Relaxed structures: R-3c Al6Ge5(11-20) on R-3m Ba2NF(0001)

1 cell of Al6Ge5(11-20) on 6 of Ba2NF(0001), with [1-10-1] along [1-210]; the film is strained by +4.5% and +2.6% in the plane and −2.3% along its normal. The learned potential PET-MAD placed the film on the substrate, for up to three pairs of terminations. DFT then relaxed up to 6 Å on each side of the interface, with the rest of the substrate held and the rest of the film rigid, and the same atoms of each slab alone.

The interface (48 Al, 48 Ba, 24 F, 40 Ge and 24 N atoms), relaxed in r2SCAN+rVV10:
184
Lattice="-7.9535 0 0 -1.9884 -10.332 0 0 0 61.44" pbc="T T F"
F -5.985 -8.043 6.792
F -7.973 -4.599 6.792
F -2.008 -1.155 6.792
Ba -7.915 -9.168 8.146
Ba -4.038 -9.222 8.053
Ba -6.027 -5.778 8.053
Ba -1.95 -5.724 8.146
Ba -8.015 -2.334 8.053
Ba -3.938 -2.28 8.146
N -7.968 -6.891 9.537
N -2.002 -3.446 9.537
N -3.991 -0.003 9.537
N -1.998 -10.326 9.769
N -3.987 -6.882 9.769
N -5.975 -3.438 9.769
Ba -5.937 -8.015 11.111
Ba -7.926 -4.571 11.111
Ba -1.96 -1.127 11.111
Ba -2.013 -8.046 11.153
Ba -4.001 -4.602 11.153
Ba -5.99 -1.158 11.153
F -7.954 -9.184 13.014
F -3.977 -9.184 13.014
F -5.965 -5.74 13.014
F -1.988 -5.74 13.014
F -7.954 -2.296 13.014
F -3.977 -2.296 13.014
Ba -7.954 -6.888 14.796
Ba -3.977 -6.888 14.796
Ba -5.965 -3.444 14.796
Ba -1.988 -3.444 14.796
Ba -3.977 0 14.796
Ba 0 0 14.796
N -5.965 -8.036 16.298
N -1.988 -8.036 16.298
N -7.954 -4.592 16.298
N -3.977 -4.592 16.298
N -5.965 -1.148 16.298
N -1.988 -1.148 16.298
Ba -7.954 -9.184 17.8
Ba -3.977 -9.184 17.8
Ba -5.965 -5.74 17.8
Ba -1.988 -5.74 17.8
Ba -7.954 -2.296 17.8
Ba -3.977 -2.296 17.8
F -7.954 -6.888 19.583
F -3.977 -6.888 19.583
F -5.965 -3.444 19.583
F -1.988 -3.444 19.583
F -3.977 0 19.583
F 0 0 19.583
Ba -5.965 -8.036 21.366
Ba -1.988 -8.036 21.366
Ba -7.954 -4.592 21.366
Ba -3.977 -4.592 21.366
Ba -5.965 -1.148 21.366
Ba -1.988 -1.148 21.366
N -7.954 -9.184 22.868
N -3.977 -9.184 22.868
N -5.965 -5.74 22.868
N -1.988 -5.74 22.868
N -7.954 -2.296 22.868
N -3.977 -2.296 22.868
Ba -7.954 -6.888 24.37
Ba -3.977 -6.888 24.37
Ba -5.965 -3.444 24.37
Ba -1.988 -3.444 24.37
Ba -3.977 0 24.37
Ba 0 0 24.37
F -5.965 -8.036 26.153
F -1.988 -8.036 26.153
F -7.954 -4.592 26.153
F -3.977 -4.592 26.153
F -5.965 -1.148 26.153
F -1.988 -1.148 26.153
Ba -7.946 -9.213 27.9
Ba -2.035 -5.763 27.93
Ba -5.973 -5.726 27.918
Ba -3.95 -9.238 27.975
Ba -7.965 -2.293 28.012
Ba -3.956 -2.322 28.004
N -7.98 -6.897 29.277
N -3.938 -6.892 29.444
N -3.924 -0.01 29.419
N -6.003 -3.462 29.481
N -7.932 -0.027 29.541
N -2.052 -3.335 29.565
Ba -5.989 -8.051 30.842
Ba -1.933 -8.042 30.948
Ba -8.042 -4.614 30.895
Ba -5.902 -1.131 30.971
Ba -4.05 -4.655 31.052
Ba -1.964 -1.168 31.091
F -6.332 -5.867 32.622
F -4.072 -8.262 32.694
F -7.471 -2.658 32.657
Ge -7.621 -8.943 33.844
Ge -4.151 -2.439 33.814
Al -7.279 -6.426 34.038
Ge -1.837 -5.856 33.978
Al -3.816 -7.485 34.244
Al -6.678 -2.672 34.246
Al -3.911 -0.215 34.831
Al -2.268 -3.625 35.17
Al -9.463 -8.125 35.332
Ge -3.572 -9.823 35.694
Ge -0.497 -1.777 35.74
Ge -6.644 -4.626 35.886
Ge -5.317 -6.78 36.052
Al -4.695 -2.911 36.297
Al -7.036 -8.574 36.371
Al -8.389 -4.934 37.642
Ge -4.879 -0.591 37.55
Al -3.419 -6.51 37.689
Ge -9.039 -7.555 37.849
Ge -2.801 -3.957 37.795
Al -7.286 -1.861 38.009
Al -4.5 -9.648 38.069
Al -8.555 -9.669 39.174
Al -3.23 -1.833 39.179
Ge -5.049 -7.529 39.482
Ge -6.733 -3.978 39.472
Al -7.457 -6.56 39.698
Al -4.332 -4.953 39.702
Ge -0.919 -0.586 39.78
Al -3.091 -8.603 40.945
Al -0.731 -2.904 40.939
Ge -7.499 -9.811 41.443
Ge -9.26 -6.848 41.433
Ge -2.53 -4.648 41.435
Ge -4.296 -1.683 41.445
Al -5.698 -8.07 41.937
Al -6.085 -3.439 41.93
Ge -5.892 -5.75 43.098
Al -9.3 -10.117 43.175
Al -2.49 -1.391 43.175
Ge -3.75 -9.141 43.402
Ge -8.035 -2.362 43.397
Al -8.194 -6.998 43.699
Al -3.587 -4.506 43.706
Al -4.224 -6.999 44.757
Al -7.561 -4.503 44.752
Ge -7.727 -9.144 45.05
Ge -4.055 -2.363 45.059
Al -5.327 -10.119 45.279
Al -6.463 -1.394 45.276
Ge -1.913 -5.752 45.357
Al -1.725 -8.07 46.517
Al -2.097 -3.437 46.522
Ge -3.525 -9.814 47.012
Ge -5.291 -6.849 47.022
Ge -6.505 -4.645 47.02
Ge -8.265 -1.683 47.011
Al -7.079 -8.605 47.508
Al -4.703 -2.904 47.514
Ge -4.898 -0.585 48.675
Al -3.484 -6.556 48.753
Al -8.306 -4.951 48.753
Ge -9.029 -7.528 48.974
Ge -2.756 -3.975 48.98
Al -4.581 -9.672 49.284
Al -7.2 -1.833 49.276
Al -8.499 -9.636 50.361
Al -3.274 -1.866 50.365
Ge -4.994 -7.583 50.642
Ge -6.789 -3.924 50.632
Al -7.303 -6.536 50.83
Al -4.487 -4.977 50.844
Ge -0.912 -0.58 50.801
Ge -2.366 -4.628 52.15
Al -3.055 -8.777 52.173
Ge -1.45 -6.874 52.183
Al -0.775 -2.717 52.167
Ge -7.461 -9.744 52.713
Ge -4.352 -1.741 52.7
Al -5.414 -8.189 53.174
Al -6.377 -3.328 53.163
Ge -5.832 -5.74 53.774
Al -7.563 -0.097 53.934
Al -7.827 -7.158 54.014
Al -3.904 -4.219 53.995
Al -2.264 -1.114 53.972
Ge -3.644 -9.126 54.688
Ge -8.15 -2.414 54.693

The strained slab of R-3c Al6Ge5(11-20) alone (48 Al and 40 Ge atoms), relaxed in r2SCAN+rVV10:
88
Lattice="-7.9535 0 0 -1.9884 -10.332 0 0 0 34.56" pbc="T T F"
Ge -4.07 -2.201 6.768
Ge -7.395 -8.769 6.869
Ge -2.185 -5.855 7.394
Al -5.354 -10.226 7.476
Al -7.659 -6.274 7.501
Al -4.169 -7.519 7.573
Al -6.004 -0.833 7.788
Al -2.219 -3.332 8.225
Al -9.453 -8.187 8.419
Ge -8.181 -1.735 8.734
Ge -3.371 -9.831 8.971
Ge -6.459 -4.703 9.036
Al -4.681 -2.858 9.213
Al -6.978 -8.687 9.449
Ge -5.325 -6.834 9.779
Al -2.913 -6.208 9.979
Al -8.322 -4.859 10.714
Ge -4.977 -0.647 10.653
Ge -2.749 -3.836 10.845
Ge -8.919 -7.565 10.91
Al -7.324 -1.836 11.142
Al -4.581 -9.632 11.197
Al -8.565 -9.65 12.245
Al -3.24 -1.814 12.25
Ge -6.743 -3.959 12.543
Ge -5.059 -7.51 12.553
Al -7.467 -6.541 12.769
Al -4.343 -4.934 12.772
Ge -0.929 -0.567 12.851
Al -3.101 -8.584 14.016
Al -0.741 -2.885 14.01
Ge -7.509 -9.792 14.514
Ge -1.316 -6.83 14.504
Ge -2.541 -4.629 14.506
Ge -4.307 -1.664 14.515
Al -5.708 -8.051 15.008
Al -6.095 -3.421 15.001
Al -9.311 -10.098 16.246
Ge -5.902 -5.731 16.169
Al -2.501 -1.371 16.246
Ge -3.76 -9.122 16.473
Ge -8.046 -2.343 16.468
Al -8.205 -6.979 16.77
Al -3.598 -4.487 16.777
Al -4.235 -6.98 17.828
Al -7.571 -4.484 17.822
Ge -7.737 -9.125 18.121
Ge -4.065 -2.344 18.13
Al -6.473 -1.375 18.347
Al -5.337 -10.1 18.35
Ge -1.924 -5.733 18.428
Al -1.736 -8.051 19.588
Al -2.107 -3.418 19.593
Ge -3.535 -9.795 20.083
Ge -5.301 -6.83 20.093
Ge -6.515 -4.626 20.091
Ge -0.322 -1.664 20.081
Al -7.089 -8.586 20.579
Al -4.714 -2.885 20.585
Ge -4.908 -0.566 21.746
Al -3.495 -6.537 21.823
Al -8.317 -4.932 21.824
Ge -9.04 -7.509 22.045
Ge -2.766 -3.956 22.051
Al -7.21 -1.813 22.347
Al -4.592 -9.653 22.355
Al -8.509 -9.617 23.431
Al -3.284 -1.847 23.436
Ge -5.004 -7.564 23.713
Ge -6.8 -3.905 23.702
Al -7.313 -6.517 23.9
Al -4.498 -4.958 23.915
Ge -0.922 -0.561 23.872
Al -3.066 -8.758 25.244
Ge -2.377 -4.609 25.221
Al -0.785 -2.698 25.238
Ge -1.461 -6.855 25.254
Ge -7.471 -9.725 25.784
Ge -4.362 -1.722 25.771
Al -5.424 -8.17 26.245
Al -6.387 -3.309 26.234
Ge -5.842 -5.721 26.845
Al -2.275 -1.095 27.042
Al -7.574 -0.079 27.005
Al -7.838 -7.139 27.085
Al -3.914 -4.2 27.065
Ge -3.654 -9.107 27.758
Ge -8.16 -2.395 27.764

The interface (48 Al, 48 Ba, 24 F, 40 Ge and 24 N atoms), relaxed in r2SCAN+rVV10:
184
Lattice="-7.9535 0 0 -1.9884 -10.332 0 0 0 64" pbc="T T F"
F -5.985 -8.043 7.365
F -7.973 -4.599 7.365
F -2.008 -1.155 7.365
Ba -4.038 -9.222 8.627
Ba -6.027 -5.778 8.627
Ba -8.015 -2.334 8.627
Ba -7.915 -9.168 8.719
Ba -1.95 -5.724 8.719
Ba -3.938 -2.28 8.719
N -7.968 -6.891 10.11
N -2.002 -3.446 10.11
N -3.991 -0.003 10.11
N -1.998 -10.326 10.343
N -3.987 -6.882 10.343
N -5.975 -3.438 10.343
Ba -5.937 -8.015 11.685
Ba -2.013 -8.046 11.726
Ba -7.926 -4.571 11.685
Ba -4.001 -4.602 11.726
Ba -5.99 -1.158 11.726
Ba -1.96 -1.127 11.685
F -7.954 -9.184 13.587
F -3.977 -9.184 13.587
F -5.965 -5.74 13.587
F -1.988 -5.74 13.587
F -7.954 -2.296 13.587
F -3.977 -2.296 13.587
Ba -7.954 -6.888 15.37
Ba -3.977 -6.888 15.37
Ba -5.965 -3.444 15.37
Ba -1.988 -3.444 15.37
Ba -3.977 0 15.37
Ba 0 0 15.37
N -5.965 -8.036 16.872
N -1.988 -8.036 16.872
N -7.954 -4.592 16.872
N -3.977 -4.592 16.872
N -5.965 -1.148 16.872
N -1.988 -1.148 16.872
Ba -7.954 -9.184 18.374
Ba -3.977 -9.184 18.374
Ba -5.965 -5.74 18.374
Ba -1.988 -5.74 18.374
Ba -7.954 -2.296 18.374
Ba -3.977 -2.296 18.374
F -7.954 -6.888 20.156
F -3.977 -6.888 20.156
F -5.965 -3.444 20.156
F -1.988 -3.444 20.156
F -3.977 0 20.156
F 0 0 20.156
Ba -5.965 -8.036 21.939
Ba -1.988 -8.036 21.939
Ba -7.954 -4.592 21.939
Ba -3.977 -4.592 21.939
Ba -5.965 -1.148 21.939
Ba -1.988 -1.148 21.939
N -7.954 -9.184 23.441
N -3.977 -9.184 23.441
N -5.965 -5.74 23.441
N -1.988 -5.74 23.441
N -7.954 -2.296 23.441
N -3.977 -2.296 23.441
Ba -7.954 -6.888 24.943
Ba -3.977 -6.888 24.943
Ba -5.965 -3.444 24.943
Ba -1.988 -3.444 24.943
Ba -3.977 0 24.943
Ba 0 0 24.943
F -5.965 -8.036 26.726
F -1.988 -8.036 26.726
F -7.954 -4.592 26.726
F -3.977 -4.592 26.726
F -5.965 -1.148 26.726
F -1.988 -1.148 26.726
Ba -7.904 -9.219 28.501
Ba -4.009 -9.225 28.539
Ba -1.97 -5.722 28.48
Ba -7.954 -2.34 28.546
Ba -3.981 -2.335 28.534
Ba -5.951 -5.76 28.572
N -7.925 -6.903 29.857
N -1.983 -3.398 29.926
N -5.954 -10.32 30.003
N -3.958 -6.948 30.078
N -5.943 -3.398 30.144
N -7.968 -0.102 30.124
Ba -1.935 -8.081 31.381
Ba -5.989 -1.217 31.544
Ba -2.006 -1.163 31.535
Ba -5.96 -8.038 31.65
Ba -7.962 -4.691 31.592
Ba -3.972 -4.675 31.586
F -5.947 -5.737 32.755
F -7.996 -2.387 33.089
F -3.819 -9.017 33.152
Ge -1.615 -6.535 34.337
Al -3.285 -8.438 34.761
Ge -2.501 -4.317 34.792
Al -0.602 -2.612 34.76
Al -7.58 -6.524 35.829
Ge -0.884 -0.373 35.816
Ge -5.154 -7.317 35.927
Al -8.497 -9.443 36.032
Al -4.646 -4.746 35.968
Ge -6.944 -3.835 36.16
Al -7.287 -1.627 37.462
Al -2.427 -1.261 37.636
Ge -9.194 -7.476 37.749
Ge -2.796 -3.857 37.695
Al -5.076 -8.928 37.846
Ge -4.963 -0.478 37.944
Al -3.62 -6.441 37.959
Al -8.393 -4.937 37.984
Al -4.837 -2.835 39.178
Al -7.376 -8.569 39.265
Ge -3.67 -9.778 39.768
Ge -5.431 -6.815 39.758
Ge -6.655 -4.615 39.76
Ge -0.468 -1.65 39.77
Al -1.869 -8.037 40.262
Al -2.256 -3.406 40.256
Ge -2.063 -5.717 41.423
Al -5.471 -10.083 41.501
Al -6.615 -1.357 41.501
Ge -7.875 -9.108 41.728
Ge -4.206 -2.329 41.722
Al -4.365 -6.965 42.024
Al -7.712 -4.473 42.032
Al -8.349 -6.966 43.082
Al -3.732 -4.47 43.077
Ge -3.898 -9.11 43.375
Ge -8.179 -2.33 43.385
Al -9.452 -10.086 43.605
Al -2.634 -1.361 43.601
Ge -6.038 -5.719 43.683
Al -5.85 -8.037 44.842
Al -6.221 -3.404 44.848
Ge -7.649 -9.781 45.338
Ge -1.462 -6.816 45.347
Ge -2.676 -4.612 45.346
Ge -4.437 -1.649 45.336
Al -3.25 -8.572 45.833
Al -0.875 -2.871 45.84
Ge -1.069 -0.551 47.001
Al -7.609 -6.523 47.078
Al -4.477 -4.917 47.078
Ge -5.201 -7.494 47.3
Ge -6.881 -3.942 47.305
Al -8.706 -9.639 47.609
Al -3.371 -1.799 47.602
Al -4.726 -9.636 48.654
Al -7.355 -1.8 48.66
Ge -9.174 -7.496 48.962
Ge -2.904 -3.944 48.953
Al -3.628 -6.527 49.179
Al -8.457 -4.92 49.182
Ge -5.044 -0.553 49.26
Al -7.216 -8.57 50.425
Al -4.856 -2.871 50.42
Ge -3.67 -9.778 50.923
Ge -5.431 -6.815 50.913
Ge -6.655 -4.615 50.915
Ge -0.468 -1.65 50.925
Al -1.72 -8.04 51.393
Al -2.283 -3.379 51.452
Ge -2.241 -5.793 52.644
Al -5.459 -10.252 52.7
Al -4.026 -7.82 52.779
Al -6.732 -1.475 52.751
Ge -7.9 -9.272 52.958
Al -4.789 -5.098 52.999
Ge -4.337 -2.471 52.974
Al -7.851 -4.527 53.155
Al -8.527 -7.055 54.094
Ge -8.224 -2.502 54.641
Al -2.554 -1.587 54.74
Ge -3.999 -9.368 54.758
Al -9.585 -10.276 54.911
Ge -6.312 -5.98 54.865
Al -6.256 -8.488 55.253
Al -6.332 -3.662 55.69
Ge -4.664 -1.831 55.969
Ge -7.704 -10.071 56.515

The strained slab of R-3c Al6Ge5(11-20) alone (48 Al and 40 Ge atoms), relaxed in r2SCAN+rVV10:
88
Lattice="-7.9535 0 0 -1.9884 -10.332 0 0 0 35.84" pbc="T T F"
Ge -2.771 -4.925 6.647
Ge -1.683 -6.971 7.295
Al -3.379 -8.805 7.543
Al -1.391 -3.347 7.994
Ge -1.455 -0.826 8.306
Al -4.585 -4.953 8.351
Ge -7.035 -4.152 8.47
Al -7.509 -6.744 8.559
Ge -5.208 -7.656 8.701
Al -3.812 -1.973 8.771
Al -4.866 -9.835 10.046
Al -9.812 -10.278 10.161
Ge -9.337 -7.664 10.275
Ge -2.895 -4.025 10.314
Al -7.03 -2.598 10.445
Al -3.731 -6.547 10.51
Ge -5.236 -0.623 10.54
Al -8.467 -5.096 10.569
Al -7.267 -8.595 11.747
Al -4.708 -2.863 11.82
Ge -3.68 -9.795 12.342
Ge -5.441 -6.833 12.332
Ge -6.665 -4.632 12.334
Ge -0.477 -1.667 12.344
Al -1.879 -8.054 12.836
Al -2.266 -3.424 12.829
Ge -2.073 -5.735 13.997
Al -5.481 -10.101 14.074
Al -6.625 -1.375 14.074
Ge -7.885 -9.125 14.301
Ge -4.216 -2.346 14.296
Al -4.375 -6.982 14.598
Al -7.722 -4.49 14.605
Al -8.359 -6.983 15.656
Al -3.742 -4.487 15.651
Ge -3.908 -9.128 15.949
Ge -8.189 -2.347 15.959
Al -9.461 -10.103 16.178
Al -2.644 -1.378 16.175
Ge -6.048 -5.736 16.256
Al -5.86 -8.054 17.416
Al -6.231 -3.421 17.421
Ge -7.659 -9.798 17.911
Ge -1.472 -6.833 17.921
Ge -2.686 -4.629 17.919
Ge -4.447 -1.667 17.91
Al -3.26 -8.589 18.407
Al -0.885 -2.888 18.413
Ge -1.079 -0.569 19.574
Al -7.619 -6.541 19.652
Al -4.487 -4.935 19.652
Ge -5.211 -7.512 19.873
Ge -6.891 -3.959 19.879
Al -8.716 -9.656 20.183
Al -3.381 -1.817 20.175
Al -4.736 -9.653 21.228
Al -7.365 -1.817 21.233
Ge -9.184 -7.513 21.536
Ge -2.914 -3.962 21.526
Al -3.638 -6.544 21.752
Al -8.467 -4.937 21.756
Ge -5.054 -0.57 21.834
Al -7.226 -8.587 22.999
Al -4.866 -2.888 22.993
Ge -3.68 -9.795 23.497
Ge -5.441 -6.833 23.487
Ge -6.665 -4.632 23.489
Ge -0.477 -1.667 23.499
Al -1.73 -8.058 23.966
Al -2.293 -3.397 24.026
Ge -2.251 -5.81 25.218
Al -5.469 -10.269 25.274
Al -6.742 -1.492 25.325
Al -4.036 -7.837 25.353
Ge -7.91 -9.29 25.532
Ge -4.347 -2.488 25.547
Al -4.799 -5.116 25.573
Al -7.861 -4.544 25.728
Al -8.537 -7.072 26.668
Ge -8.234 -2.519 27.214
Ge -4.009 -9.386 27.331
Al -2.564 -1.604 27.314
Ge -6.322 -5.998 27.439
Al -9.595 -10.293 27.485
Al -6.266 -8.505 27.827
Al -6.341 -3.679 28.264
Ge -4.674 -1.849 28.543
Ge -7.714 -10.089 29.089
